Relaxed structures from a DFT study of B on C's site at the Si core of the basal 90° Shockley partial in SiC (P63mc)

They can include metastable forms and reference structures, such as a clean host or a free molecule. Learned potentials proposed many of the starting structures, and made any amorphous part.

The defect in the dipole's cell (BC447Si448, net moment 1 μB), relaxed in r2SCAN:
896
Lattice="19.5304 -20.1947 -1.4829 17.7455 20.1947 1.5496 0 0 12.3107" pbc="T T T"
C 7.012 -2.979 -0.085
Si 5.333 -2.253 -0.104
C 19.103 -17.969 -0.034
Si 20.902 -17.345 -0.035
C 20.983 -15.451 -0.011
C 15.687 -15.422 -0.013
Si 17.463 -14.8 -0.008
Si 22.777 -14.827 -0.004
C 17.498 -12.907 0.013
C 22.814 -12.923 0.022
Si 15.736 -12.274 0.014
Si 21.042 -12.286 0.021
Si 26.389 -12.315 0.045
C 10.428 -10.414 0.024
C 15.735 -10.395 0.034
C 21.051 -10.391 0.04
Si 13.963 -9.777 0.034
Si 19.272 -9.759 0.041
Si 24.619 -9.749 0.048
C 8.647 -7.95 0.005
Si 10.42 -7.355 0.038
C 31.813 -5.317 0.028
Si 6.934 -4.852 -0.033
Si 28.183 -4.583 0.029
C 33.741 -2.809 -0.002
C 28.17 -2.612 0.029
Si 31.97 -2.157 -0.02
C 26.398 -10.399 0.051
C 13.94 -7.899 0.052
C 19.248 -7.863 0.061
C 24.614 -7.832 0.063
C 29.975 -7.835 0.053
Si 15.695 -7.257 0.061
Si 21.021 -7.231 0.066
Si 26.399 -7.178 0.062
C 10.412 -5.507 0.062
C 15.643 -5.374 0.086
C 20.965 -5.339 0.088
C 26.381 -5.257 0.076
Si 12.138 -4.818 0.085
Si 17.391 -4.727 0.091
Si 22.735 -4.694 0.093
C 12.083 -2.933 0.133
C 17.276 -2.834 0.115
C 22.611 -2.798 0.129
Si 15.481 -2.218 0.125
Si 20.789 -2.189 0.121
Si 26.231 -2.098 0.117
C 20.576 -0.303 0.141
Si 18.769 0.323 0.131
Si 10.32 -2.407 0.157
C 15.255 -0.333 0.153
Si 13.428 0.279 0.198
Si 24.037 0.374 0.177
C 25.847 -0.223 0.274
C 9.897 -0.573 0.453
C 8.309 -0.558 1.1
C 29.536 -0.193 1.321
C 4.438 -2.875 1.447
Si 7.89 -2.391 1.441
Si 2.714 -2.213 1.449
C 2.932 -0.318 1.41
Si 4.76 0.293 1.364
Si 31.403 0.402 1.438
C 4.939 2.183 1.429
Si 6.779 2.768 1.437
Si 18.246 -17.332 1.507
C 23.657 -15.472 1.53
C 18.327 -15.44 1.527
Si 14.834 -14.774 1.53
Si 20.111 -14.811 1.531
Si 7.766 -7.349 1.538
C 7.779 -5.494 1.521
C 30.992 -2.753 1.532
Si 34.672 -2.187 1.526
Si 29.187 -2.078 1.512
C 34.878 -0.29 1.492
Si 36.684 0.334 1.501
C 31.577 2.282 1.503
Si 33.361 2.886 1.513
Si 28.173 3.023 1.519
C 6.82 4.675 1.493
C 28.179 4.867 1.543
Si 29.949 5.454 1.539
Si 10.43 10.435 1.544
C 15.8 12.31 1.529
C 21.1 12.284 1.533
Si 17.584 12.932 1.527
Si 22.871 12.888 1.534
Si 12.24 12.973 1.528
C 17.645 14.825 1.505
C 22.909 14.764 1.51
Si 14.098 15.485 1.503
Si 19.435 15.452 1.5
C 19.555 17.35 1.469
Si 17.811 17.995 1.47
C 14.856 -12.893 1.55
C 20.15 -12.913 1.555
C 25.488 -12.947 1.577
Si 13.091 -12.269 1.552
Si 18.383 -12.281 1.556
Si 23.713 -12.295 1.567
C 13.087 -10.404 1.568
C 18.388 -10.393 1.575
C 23.724 -10.39 1.583
Si 11.313 -9.804 1.566
Si 16.613 -9.763 1.577
Si 21.942 -9.754 1.583
Si 27.291 -9.748 1.593
C 11.301 -7.944 1.577
C 16.587 -7.874 1.597
C 21.927 -7.85 1.601
C 27.296 -7.821 1.6
Si 13.053 -7.296 1.593
Si 18.351 -7.242 1.603
Si 23.707 -7.21 1.605
Si 29.081 -7.176 1.588
C 13.018 -5.423 1.62
C 18.293 -5.355 1.625
C 23.665 -5.31 1.626
C 29.094 -5.243 1.576
Si 9.542 -4.916 1.602
Si 14.751 -4.751 1.629
Si 20.052 -4.714 1.631
Si 30.922 -4.663 1.561
Si 25.448 -4.649 1.626
C 10.511 2.085 1.648
C 21.254 2.23 1.645
C 26.438 2.385 1.632
Si 12.304 2.769 1.647
Si 17.701 2.838 1.64
Si 22.989 2.881 1.641
C 12.238 4.672 1.604
C 17.615 4.726 1.611
C 22.923 4.762 1.61
Si 8.627 5.287 1.561
Si 14.021 5.331 1.603
Si 19.379 5.366 1.607
Si 24.664 5.433 1.595
C 8.636 7.218 1.555
C 13.993 7.238 1.578
C 19.34 7.258 1.583
C 24.644 7.301 1.578
C 29.953 7.321 1.56
Si 12.204 7.863 1.569
Si 17.558 7.88 1.578
Si 22.869 7.896 1.579
Si 28.18 7.925 1.563
C 12.208 9.775 1.55
C 17.551 9.771 1.557
C 22.857 9.767 1.562
Si 15.776 10.408 1.55
Si 21.088 10.398 1.556
Si 26.397 10.382 1.566
C 9.557 -3.086 1.667
C 14.65 -2.859 1.661
C 19.93 -2.821 1.656
C 25.357 -2.744 1.667
Si 12.867 -2.259 1.682
Si 18.123 -2.202 1.656
Si 23.491 -2.164 1.666
C 17.92 -0.316 1.67
C 23.238 -0.278 1.717
Si 16.106 0.309 1.683
Si 21.423 0.339 1.68
C 15.939 2.202 1.65
C 12.577 -0.377 1.764
Si 26.563 0.555 1.816
Si 10.705 0.186 1.892
Si 7.493 0.207 2.747
C 5.62 -0.36 2.874
Si 28.902 0.567 2.872
C 19.104 -17.969 3.042
Si 20.902 -17.345 3.042
Si 6.934 -4.852 3.045
C 7.012 -2.979 2.993
Si 5.334 -2.253 2.973
C 32.224 -0.261 2.981
Si 2.074 0.321 2.958
Si 34.036 0.351 3.023
C 7.686 2.105 2.967
C 2.241 2.213 2.981
C 34.202 2.241 3.049
Si 4.057 2.826 2.976
Si 5.931 5.332 3.034
C 14.977 14.842 3.045
C 20.29 14.808 3.044
Si 22.07 15.423 3.04
Si 16.779 15.465 3.04
C 16.898 17.364 3.015
C 20.984 -15.451 3.066
C 15.689 -15.422 3.064
Si 17.464 -14.799 3.07
Si 22.777 -14.827 3.073
C 17.499 -12.907 3.091
C 22.814 -12.922 3.1
Si 15.737 -12.274 3.093
Si 21.042 -12.286 3.098
Si 26.389 -12.315 3.123
C 10.428 -10.414 3.102
C 15.735 -10.395 3.111
C 21.051 -10.391 3.117
C 26.399 -10.398 3.129
Si 13.963 -9.777 3.111
Si 19.272 -9.759 3.118
Si 24.619 -9.748 3.126
C 8.647 -7.95 3.083
C 13.94 -7.899 3.13
C 19.249 -7.863 3.138
C 24.615 -7.831 3.142
C 29.974 -7.829 3.128
Si 10.42 -7.355 3.116
Si 15.695 -7.258 3.138
Si 21.022 -7.231 3.144
Si 26.4 -7.18 3.143
C 10.411 -5.507 3.14
C 31.814 -5.317 3.103
Si 28.185 -4.59 3.115
C 33.736 -2.809 3.07
C 28.177 -2.617 3.083
Si 31.964 -2.156 3.056
C 28.999 2.397 3.053
Si 9.545 2.692 3.139
Si 30.773 2.952 3.054
C 9.528 4.625 3.118
C 14.936 4.71 3.148
C 20.277 4.738 3.15
C 25.55 4.831 3.134
C 30.809 4.819 3.075
Si 11.321 5.296 3.133
Si 16.709 5.354 3.144
Si 22.031 5.383 3.145
Si 27.302 5.471 3.093
C 11.311 7.219 3.11
C 16.672 7.252 3.12
C 21.996 7.268 3.121
C 27.295 7.329 3.1
Si 9.53 7.864 3.094
Si 14.884 7.873 3.114
Si 20.219 7.885 3.118
Si 25.52 7.915 3.112
C 9.536 9.785 3.083
C 14.883 9.772 3.093
C 20.208 9.768 3.098
C 25.511 9.774 3.106
Si 13.105 10.416 3.086
Si 18.438 10.404 3.092
Si 23.737 10.388 3.098
C 13.128 12.327 3.069
C 18.458 12.3 3.069
C 23.739 12.26 3.079
Si 14.92 12.944 3.065
Si 20.234 12.919 3.068
C 15.642 -5.375 3.163
C 20.967 -5.338 3.165
C 26.384 -5.259 3.157
Si 12.138 -4.818 3.163
Si 17.39 -4.727 3.168
Si 22.738 -4.694 3.171
C 12.083 -2.933 3.211
C 17.274 -2.835 3.192
C 22.621 -2.799 3.2
Si 10.32 -2.407 3.234
Si 15.479 -2.219 3.202
Si 20.793 -2.19 3.195
Si 26.251 -2.101 3.206
C 15.255 -0.334 3.23
C 20.583 -0.304 3.214
Si 18.772 0.323 3.206
C 13.246 2.171 3.199
C 18.608 2.215 3.182
C 23.876 2.264 3.187
Si 15.02 2.818 3.184
Si 20.359 2.852 3.178
Si 25.577 2.973 3.183
Si 13.427 0.279 3.276
Si 24.064 0.383 3.262
C 25.93 -0.217 3.368
C 9.897 -0.573 3.53
C 8.309 -0.558 4.178
C 29.624 -0.199 4.402
Si 4.76 0.293 4.441
C 4.438 -2.875 4.524
Si 7.89 -2.391 4.519
Si 2.714 -2.213 4.527
C 2.932 -0.318 4.488
Si 31.428 0.391 4.52
C 4.939 2.183 4.506
Si 6.778 2.768 4.515
C 19.557 17.349 4.546
Si 17.814 17.995 4.547
C 18.008 19.892 4.52
Si 18.248 -17.331 4.584
C 23.657 -15.472 4.608
C 18.329 -15.44 4.604
Si 14.836 -14.772 4.608
Si 20.112 -14.811 4.609
C 14.857 -12.891 4.628
C 20.151 -12.913 4.632
Si 13.092 -12.269 4.63
Si 18.384 -12.281 4.633
Si 23.713 -12.295 4.644
C 13.087 -10.404 4.646
Si 11.313 -9.804 4.644
Si 7.766 -7.349 4.616
C 7.779 -5.494 4.599
Si 30.926 -4.665 4.641
C 31.003 -2.76 4.607
Si 34.674 -2.187 4.601
Si 29.206 -2.072 4.582
C 34.88 -0.291 4.565
Si 36.685 0.334 4.576
C 31.586 2.279 4.581
Si 33.365 2.886 4.593
Si 28.164 3.033 4.62
C 6.82 4.675 4.571
C 28.179 4.875 4.621
Si 8.627 5.287 4.638
Si 29.949 5.457 4.621
C 8.636 7.217 4.632
C 29.954 7.324 4.638
Si 12.204 7.864 4.647
Si 28.18 7.925 4.642
C 12.207 9.776 4.628
C 17.551 9.771 4.634
C 22.857 9.767 4.64
Si 10.43 10.436 4.621
Si 15.776 10.407 4.628
Si 21.088 10.398 4.633
Si 26.397 10.382 4.644
C 15.801 12.309 4.607
C 21.1 12.284 4.611
Si 17.584 12.932 4.604
Si 22.871 12.888 4.612
Si 12.242 12.973 4.605
C 17.646 14.825 4.582
C 22.909 14.764 4.588
Si 14.099 15.484 4.58
Si 19.436 15.452 4.577
C 25.488 -12.946 4.654
C 18.388 -10.393 4.653
C 23.725 -10.39 4.661
Si 16.613 -9.763 4.654
Si 21.943 -9.754 4.661
Si 27.291 -9.748 4.672
C 11.301 -7.944 4.655
C 16.587 -7.874 4.674
C 21.927 -7.85 4.679
C 27.296 -7.82 4.679
Si 13.053 -7.296 4.671
Si 18.351 -7.242 4.68
Si 23.708 -7.209 4.685
Si 29.082 -7.176 4.668
C 13.018 -5.423 4.697
C 18.293 -5.355 4.702
C 23.665 -5.309 4.704
C 29.096 -5.243 4.654
Si 9.542 -4.916 4.68
Si 14.751 -4.751 4.707
Si 20.052 -4.714 4.708
Si 25.449 -4.647 4.709
C 9.557 -3.086 4.744
C 14.65 -2.859 4.739
C 19.93 -2.821 4.729
C 25.357 -2.742 4.739
Si 18.123 -2.202 4.731
Si 23.494 -2.164 4.742
C 17.921 -0.316 4.745
C 10.511 2.085 4.726
C 15.939 2.202 4.727
C 21.255 2.23 4.721
C 26.435 2.391 4.722
Si 12.304 2.769 4.725
Si 17.701 2.838 4.716
Si 22.99 2.879 4.725
C 12.238 4.672 4.682
C 17.615 4.726 4.688
C 22.924 4.761 4.687
Si 14.021 5.331 4.681
Si 19.379 5.366 4.684
Si 24.665 5.432 4.675
C 13.992 7.239 4.656
C 19.34 7.258 4.66
C 24.644 7.301 4.655
Si 17.558 7.88 4.656
Si 22.869 7.896 4.656
Si 12.867 -2.26 4.759
C 12.577 -0.377 4.842
C 23.248 -0.279 4.786
Si 16.107 0.309 4.759
Si 21.429 0.34 4.752
Si 10.705 0.186 4.97
Si 26.645 0.551 4.986
Si 7.492 0.207 5.825
Si 28.852 0.562 5.911
C 5.62 -0.36 5.952
Si 2.074 0.321 6.035
C 7.685 2.105 6.045
C 19.105 -17.969 6.12
Si 20.903 -17.345 6.12
C 20.984 -15.451 6.144
C 15.692 -15.421 6.142
Si 17.465 -14.799 6.147
Si 6.934 -4.852 6.122
C 7.011 -2.979 6.071
C 33.747 -2.812 6.143
C 28.18 -2.601 6.126
Si 5.333 -2.253 6.051
Si 31.979 -2.157 6.135
C 32.249 -0.263 6.06
Si 34.043 0.35 6.102
C 2.241 2.213 6.059
C 34.208 2.241 6.127
C 29.014 2.408 6.125
Si 4.056 2.826 6.053
Si 30.773 2.952 6.131
Si 5.931 5.332 6.111
C 13.128 12.327 6.146
C 18.458 12.3 6.147
Si 14.92 12.944 6.142
Si 20.234 12.919 6.145
C 14.978 14.841 6.121
C 20.29 14.808 6.122
Si 22.07 15.423 6.118
Si 16.779 15.465 6.117
C 16.899 17.364 6.089
Si 22.777 -14.827 6.151
C 17.5 -12.906 6.168
C 22.814 -12.922 6.177
Si 15.738 -12.273 6.17
Si 21.042 -12.286 6.175
Si 26.389 -12.315 6.201
C 10.428 -10.414 6.18
C 15.736 -10.395 6.189
C 21.051 -10.391 6.195
C 26.398 -10.399 6.206
Si 13.963 -9.777 6.189
Si 19.272 -9.759 6.196
Si 24.619 -9.748 6.204
C 8.647 -7.95 6.161
C 13.94 -7.899 6.207
C 19.248 -7.863 6.215
C 24.615 -7.831 6.22
C 29.976 -7.836 6.203
Si 10.419 -7.355 6.193
Si 15.695 -7.257 6.216
Si 21.021 -7.231 6.221
Si 26.401 -7.176 6.224
C 10.412 -5.507 6.217
C 15.643 -5.374 6.241
C 20.965 -5.339 6.241
C 26.384 -5.253 6.237
C 31.816 -5.319 6.18
Si 12.138 -4.818 6.24
Si 17.391 -4.727 6.246
Si 22.735 -4.694 6.249
Si 28.187 -4.577 6.197
Si 9.545 2.692 6.217
C 9.528 4.625 6.196
C 14.936 4.71 6.226
C 20.276 4.738 6.226
C 25.546 4.833 6.215
C 30.814 4.823 6.152
Si 11.321 5.296 6.211
Si 16.71 5.354 6.222
Si 22.03 5.384 6.221
Si 27.3 5.47 6.174
C 11.311 7.219 6.188
C 16.672 7.252 6.198
C 21.996 7.269 6.198
C 27.295 7.329 6.179
Si 9.53 7.864 6.172
Si 14.885 7.873 6.192
Si 20.219 7.885 6.195
Si 25.52 7.915 6.191
C 9.536 9.785 6.16
C 14.883 9.772 6.17
C 20.208 9.768 6.175
C 25.511 9.774 6.183
Si 13.105 10.416 6.164
Si 18.438 10.404 6.169
Si 23.737 10.387 6.176
C 23.739 12.26 6.156
C 12.083 -2.933 6.288
C 17.276 -2.834 6.269
C 22.611 -2.798 6.269
Si 10.32 -2.407 6.312
Si 15.481 -2.219 6.28
Si 20.79 -2.189 6.268
Si 26.232 -2.087 6.295
C 15.256 -0.333 6.307
C 20.581 -0.303 6.285
Si 18.772 0.323 6.279
C 13.246 2.17 6.277
C 18.606 2.215 6.258
C 23.869 2.261 6.268
Si 15.02 2.818 6.261
Si 20.357 2.852 6.255
Si 25.571 2.972 6.26
Si 13.428 0.279 6.353
Si 24.054 0.369 6.353
C 25.848 -0.223 6.458
C 9.897 -0.573 6.608
C 8.309 -0.558 7.256
C 29.644 -0.171 7.451
Si 4.759 0.293 7.519
C 4.437 -2.875 7.602
Si 7.89 -2.391 7.597
Si 2.713 -2.213 7.605
Si 29.224 -2.038 7.641
C 2.93 -0.318 7.566
C 34.883 -0.291 7.646
Si 31.421 0.395 7.584
C 4.938 2.183 7.584
Si 6.778 2.768 7.593
C 6.82 4.675 7.649
C 19.556 17.35 7.623
Si 17.812 17.995 7.624
C 18.007 19.892 7.598
Si 18.247 -17.331 7.662
C 23.657 -15.472 7.686
C 18.33 -15.44 7.682
Si 14.834 -14.774 7.684
Si 20.112 -14.811 7.687
C 14.857 -12.892 7.705
C 20.151 -12.913 7.71
C 25.488 -12.947 7.732
Si 13.092 -12.269 7.707
Si 18.384 -12.281 7.711
Si 23.712 -12.296 7.721
C 13.088 -10.404 7.724
C 18.388 -10.393 7.731
C 23.723 -10.392 7.737
Si 11.313 -9.805 7.722
Si 16.614 -9.763 7.732
Si 21.942 -9.755 7.738
Si 27.291 -9.748 7.749
C 11.301 -7.944 7.732
Si 7.766 -7.349 7.693
Si 13.053 -7.296 7.748
Si 29.082 -7.175 7.74
C 7.779 -5.494 7.676
C 29.099 -5.262 7.723
Si 30.92 -4.659 7.716
C 31.025 -2.757 7.67
Si 34.672 -2.187 7.68
Si 36.685 0.333 7.656
C 31.595 2.283 7.656
Si 33.366 2.887 7.669
Si 28.169 3.019 7.69
C 28.179 4.869 7.699
Si 8.627 5.287 7.716
Si 29.949 5.454 7.697
C 8.636 7.217 7.71
C 13.993 7.238 7.734
C 19.34 7.258 7.738
C 24.643 7.303 7.733
C 29.954 7.322 7.716
Si 12.205 7.863 7.725
Si 17.558 7.88 7.733
Si 22.868 7.896 7.734
Si 28.18 7.924 7.719
C 12.208 9.775 7.705
C 17.551 9.771 7.712
C 22.856 9.768 7.717
Si 10.431 10.435 7.697
Si 15.776 10.408 7.706
Si 21.088 10.398 7.711
Si 26.397 10.382 7.721
C 15.8 12.31 7.685
C 21.1 12.284 7.689
Si 17.584 12.932 7.682
Si 22.871 12.888 7.69
Si 12.241 12.972 7.682
C 17.645 14.825 7.66
C 22.908 14.764 7.666
Si 14.1 15.484 7.657
Si 19.435 15.452 7.655
C 16.587 -7.874 7.752
C 21.924 -7.853 7.756
C 27.295 -7.824 7.756
Si 18.351 -7.242 7.758
Si 23.704 -7.211 7.763
C 13.018 -5.423 7.775
C 18.293 -5.354 7.78
C 23.658 -5.314 7.781
Si 9.542 -4.916 7.758
Si 14.751 -4.751 7.784
Si 20.052 -4.714 7.785
Si 25.441 -4.645 7.792
C 9.557 -3.086 7.822
C 14.651 -2.859 7.817
C 19.932 -2.82 7.807
C 25.313 -2.746 7.81
Si 12.867 -2.26 7.837
Si 18.125 -2.201 7.809
Si 23.477 -2.162 7.814
C 17.922 -0.315 7.822
Si 16.108 0.309 7.836
Si 21.415 0.338 7.831
C 10.511 2.085 7.804
C 15.939 2.202 7.804
C 21.246 2.231 7.798
C 26.435 2.384 7.794
Si 12.305 2.769 7.803
Si 17.701 2.837 7.794
Si 22.982 2.882 7.798
C 12.238 4.671 7.759
C 17.616 4.726 7.766
C 22.92 4.765 7.763
Si 14.021 5.331 7.758
Si 19.379 5.366 7.761
Si 24.662 5.434 7.751
C 12.578 -0.377 7.919
C 23.207 -0.278 7.866
Si 10.706 0.186 8.047
Si 26.623 0.532 8.051
Si 7.492 0.207 8.902
C 5.62 -0.36 9.03
Si 28.839 0.52 8.973
C 7.011 -2.979 9.148
Si 5.333 -2.253 9.129
C 32.242 -0.259 9.138
Si 2.072 0.321 9.114
C 7.685 2.105 9.122
C 2.241 2.213 9.137
Si 4.056 2.826 9.131
C 19.102 -17.969 9.199
Si 20.902 -17.345 9.198
C 20.984 -15.451 9.222
C 15.691 -15.42 9.219
Si 17.465 -14.798 9.224
Si 22.777 -14.827 9.229
C 17.5 -12.906 9.246
Si 15.737 -12.274 9.247
C 8.648 -7.951 9.238
Si 6.934 -4.851 9.2
C 33.741 -2.81 9.225
B 28.14 -2.564 9.22
Si 31.967 -2.154 9.21
Si 34.037 0.35 9.179
C 34.209 2.242 9.205
C 29.012 2.386 9.201
Si 30.768 2.943 9.202
C 30.813 4.818 9.229
Si 5.93 5.332 9.189
Si 27.3 5.469 9.247
Si 9.53 7.865 9.25
C 9.537 9.785 9.237
C 14.883 9.772 9.248
Si 13.104 10.416 9.242
Si 18.437 10.405 9.247
C 13.127 12.327 9.224
C 18.458 12.3 9.225
C 23.739 12.26 9.234
Si 14.919 12.945 9.22
Si 20.233 12.919 9.223
C 14.977 14.841 9.2
C 20.289 14.808 9.199
Si 22.07 15.423 9.196
Si 16.778 15.465 9.195
C 16.899 17.363 9.169
C 22.814 -12.922 9.255
Si 21.042 -12.286 9.254
Si 26.389 -12.315 9.278
C 10.428 -10.414 9.257
C 15.736 -10.395 9.267
C 21.051 -10.392 9.273
C 26.398 -10.4 9.284
Si 13.963 -9.777 9.267
Si 19.272 -9.759 9.274
Si 24.616 -9.751 9.282
C 13.94 -7.899 9.285
C 19.248 -7.864 9.293
C 24.608 -7.841 9.297
C 29.974 -7.831 9.284
Si 10.42 -7.355 9.271
Si 15.696 -7.257 9.294
Si 21.021 -7.231 9.299
Si 26.391 -7.184 9.298
C 10.412 -5.507 9.295
C 15.643 -5.374 9.319
C 20.963 -5.34 9.32
C 26.366 -5.285 9.312
C 31.812 -5.316 9.259
Si 12.138 -4.818 9.318
Si 17.391 -4.727 9.324
Si 22.734 -4.695 9.326
Si 28.172 -4.581 9.265
C 17.277 -2.834 9.347
C 18.605 2.216 9.338
C 23.856 2.271 9.342
Si 9.545 2.692 9.294
Si 15.02 2.818 9.339
Si 20.355 2.852 9.333
Si 25.565 2.97 9.323
C 9.528 4.625 9.273
C 14.937 4.709 9.304
C 20.276 4.738 9.305
C 25.545 4.833 9.289
Si 11.321 5.296 9.288
Si 16.71 5.354 9.3
Si 22.029 5.385 9.299
C 11.311 7.219 9.265
C 16.672 7.252 9.275
C 21.996 7.269 9.277
C 27.295 7.328 9.256
Si 14.885 7.873 9.269
Si 20.219 7.885 9.274
Si 25.519 7.915 9.268
C 20.207 9.768 9.253
C 25.511 9.774 9.261
Si 23.737 10.387 9.254
C 12.084 -2.933 9.366
C 22.612 -2.799 9.355
Si 10.32 -2.407 9.39
Si 15.481 -2.218 9.358
Si 20.79 -2.188 9.35
Si 26.195 -2.062 9.363
C 15.257 -0.333 9.385
C 20.573 -0.302 9.368
Si 13.428 0.279 9.431
Si 18.769 0.323 9.361
Si 24.023 0.382 9.419
C 13.246 2.17 9.354
C 25.788 -0.198 9.523
C 9.897 -0.573 9.686
C 8.31 -0.558 10.333
C 2.931 -0.318 10.644
C 29.652 -0.175 10.557
Si 4.759 0.293 10.597
Si 18.246 -17.331 10.741
C 4.437 -2.875 10.68
Si 7.89 -2.39 10.674
Si 2.713 -2.213 10.683
Si 29.222 -2.048 10.746
C 34.872 -0.29 10.729
Si 36.681 0.334 10.736
Si 31.422 0.395 10.664
C 4.938 2.183 10.662
C 31.594 2.283 10.735
Si 6.778 2.768 10.67
Si 33.365 2.888 10.745
C 6.82 4.675 10.726
C 17.645 14.825 10.738
C 22.908 14.764 10.744
Si 14.096 15.486 10.735
Si 19.434 15.452 10.733
C 19.555 17.35 10.702
Si 17.811 17.995 10.703
C 18.005 19.892 10.678
C 23.657 -15.472 10.764
C 18.328 -15.44 10.76
Si 14.834 -14.774 10.761
Si 20.111 -14.811 10.765
C 14.856 -12.892 10.783
C 20.151 -12.913 10.788
C 25.488 -12.947 10.81
Si 13.092 -12.269 10.784
Si 18.384 -12.281 10.789
Si 23.712 -12.296 10.8
C 13.087 -10.404 10.802
C 18.388 -10.393 10.809
C 23.723 -10.393 10.817
Si 11.313 -9.804 10.799
Si 16.613 -9.763 10.81
Si 21.942 -9.755 10.816
Si 27.291 -9.748 10.827
C 11.301 -7.944 10.81
C 16.587 -7.874 10.83
C 21.924 -7.852 10.835
C 27.295 -7.825 10.833
Si 7.766 -7.349 10.771
Si 13.053 -7.296 10.826
Si 18.351 -7.242 10.836
Si 23.704 -7.212 10.838
Si 29.081 -7.175 10.824
C 7.779 -5.494 10.754
C 29.096 -5.26 10.815
Si 9.542 -4.916 10.835
Si 30.918 -4.66 10.795
C 31.023 -2.759 10.776
Si 34.668 -2.187 10.759
Si 28.167 3.023 10.751
C 12.238 4.671 10.837
C 17.615 4.726 10.844
C 22.92 4.765 10.844
C 28.179 4.871 10.774
Si 8.627 5.287 10.794
Si 14.021 5.331 10.836
Si 19.379 5.366 10.84
Si 24.663 5.433 10.827
Si 29.949 5.454 10.771
C 8.636 7.217 10.788
C 13.993 7.239 10.811
C 19.34 7.258 10.816
C 24.643 7.302 10.811
C 29.954 7.322 10.793
Si 12.204 7.864 10.802
Si 17.558 7.88 10.811
Si 22.868 7.896 10.812
Si 28.18 7.923 10.796
C 12.207 9.776 10.783
C 17.551 9.771 10.79
C 22.856 9.767 10.795
Si 10.429 10.437 10.776
Si 15.776 10.408 10.784
Si 21.088 10.398 10.789
Si 26.397 10.382 10.799
C 15.8 12.31 10.763
C 21.1 12.284 10.766
Si 17.583 12.932 10.76
Si 22.871 12.888 10.768
Si 12.239 12.976 10.76
C 13.018 -5.423 10.853
C 18.293 -5.355 10.858
C 23.658 -5.313 10.859
Si 14.751 -4.751 10.862
Si 20.052 -4.714 10.864
Si 25.441 -4.647 10.854
C 9.557 -3.086 10.9
C 14.651 -2.859 10.894
C 19.931 -2.82 10.888
C 25.317 -2.746 10.907
Si 12.867 -2.26 10.914
Si 18.124 -2.201 10.888
Si 23.477 -2.163 10.903
C 17.921 -0.315 10.903
C 23.205 -0.278 10.949
Si 16.107 0.309 10.915
Si 21.411 0.338 10.914
C 10.511 2.085 10.881
C 15.939 2.202 10.883
C 21.247 2.231 10.878
C 26.43 2.394 10.864
Si 12.305 2.769 10.88
Si 17.701 2.838 10.873
Si 22.981 2.883 10.873
C 12.578 -0.377 10.997
Si 10.706 0.186 11.125
Si 26.61 0.543 11.069
Si 7.493 0.207 11.98
Si 28.828 0.556 12.013
C 5.62 -0.36 12.107
C 32.22 -0.261 12.229
Si 2.073 0.321 12.191
C 7.686 2.105 12.2
C 2.241 2.213 12.214
Si 4.056 2.826 12.209
C 16.896 17.365 12.248
Si 34.031 0.352 12.265
C 34.203 2.242 12.285
C 29.005 2.397 12.275
Si 30.767 2.949 12.273
C 30.811 4.819 12.306
Si 5.931 5.332 12.267
Si 27.302 5.468 12.323
C 11.311 7.219 12.343
C 27.296 7.327 12.334
Si 9.53 7.865 12.327
Si 14.884 7.873 12.347
Si 25.52 7.914 12.346
C 9.537 9.785 12.316
C 14.882 9.772 12.326
C 20.207 9.768 12.331
C 25.511 9.774 12.339
Si 13.104 10.417 12.319
Si 18.437 10.405 12.325
Si 23.737 10.387 12.331
C 13.127 12.328 12.302
C 18.458 12.3 12.302
C 23.739 12.26 12.312
Si 14.918 12.945 12.298
Si 20.234 12.919 12.301
C 14.976 14.842 12.278
C 20.289 14.808 12.277
Si 22.07 15.423 12.273
Si 16.777 15.466 12.273
C 13.246 2.17 12.432
C 18.606 2.216 12.417
C 23.869 2.264 12.419
Si 9.545 2.693 12.372
Si 15.02 2.818 12.417
Si 20.356 2.852 12.412
Si 25.57 2.975 12.392
C 9.528 4.625 12.351
C 14.936 4.71 12.382
C 20.276 4.738 12.384
C 25.547 4.833 12.369
Si 11.321 5.296 12.366
Si 16.71 5.354 12.378
Si 22.029 5.385 12.378
C 16.672 7.252 12.353
C 21.996 7.269 12.355
Si 20.219 7.885 12.351
C 18.006 19.892 13.755
